Monoclinic Nb8Ni3Pd from first principles

This crystal was derived from Nb2Pt (Fmmm; itself a constructed crystal) by replacing 75% of the Pt by Ni in an ordered pattern, then replacing Pt by Pd.

How was it computed?
The geometry is from r2SCAN (our DFT code, 500 eV cutoff) under symmetry constraints. Values from the hybrid HSE06 (our DFT code) and PBEsol (our DFT code) follow a separate relaxation.

Computing times, on virtual CPUs of a shared AMD EPYC server
Method | k-points | One run
r2SCAN (our DFT code) | 6×6×5 | 1.9 min on 1 CPU
PBEsol (our DFT code) | 6×6×5 | 65 s on 1 CPU
MS-PBEl (VASP) | 6×6×5 | not given
r2SCAN (our DFT code, second run) | 6×6×5 | 1.9 min on 2 CPUs
HSE06 (our DFT code) | 6×6×5 | 90 s on 8 CPUs
HISS+SOC (our DFT code) | 6×6×5 | 7.9 min on 16 CPUs
One run is the wall time to compute the 12-atom cell from scratch, at fixed geometry with those k-points, plus any analysis of its bands, orbitals and charges, which differs between methods.

The properties listed below are for a state with no moment on Ni. HSE06 tends to make a metal's bands too wide and its moments too large, so a GGA is often nearer to measurement. The density of states is a broadened average over interpolated bands, and can be 20% or more from the value at the Fermi level itself.

Where are the atoms?
The crystal is monoclinic (C2/m). Its primitive cell in extended XYZ format, in Å:
12
Lattice="-3.5614 4.2207 0.0013 -3.5614 -4.2207 -0.0013 0 -2.1084 6.2894" pbc="T T T"
Nb -1.725 -2.111 4.307
Nb -3.561 -4.217 4.334
Nb -3.561 -0.005 4.313
Nb -5.398 -2.111 4.307
Nb -3.561 -2.103 1.977
Nb -1.725 0.002 1.982
Nb -5.398 0.002 1.982
Nb -3.561 2.108 1.955
Ni 0 0 0
Ni -1.781 -2.11 -0.001
Ni -1.781 2.11 0.001
Pd -3.561 0 0

What does the calculation predict?
Formation energy (eV/atom): r2SCAN gives −0.121, HSE06 gives −0.118, PBEsol gives −0.139
Volume per atom (Å³): r2SCAN gives 15.76, HSE06 gives 15.60, PBEsol gives 15.42
Bulk modulus (GPa): r2SCAN gives 191, PBEsol gives 199
Density of states within 0.4 eV of E_F (states/eV per atom): r2SCAN gives 0.81, HSE06 gives 0.63, PBEsol gives 0.83

It has no band gap in r2SCAN, and the states at the Fermi level are mainly Nb d. It has none in HSE06 or HISS+SOC either.

What is known of its stability?
At 0 K, PBEsol finds no imaginary vibration at the zone centre.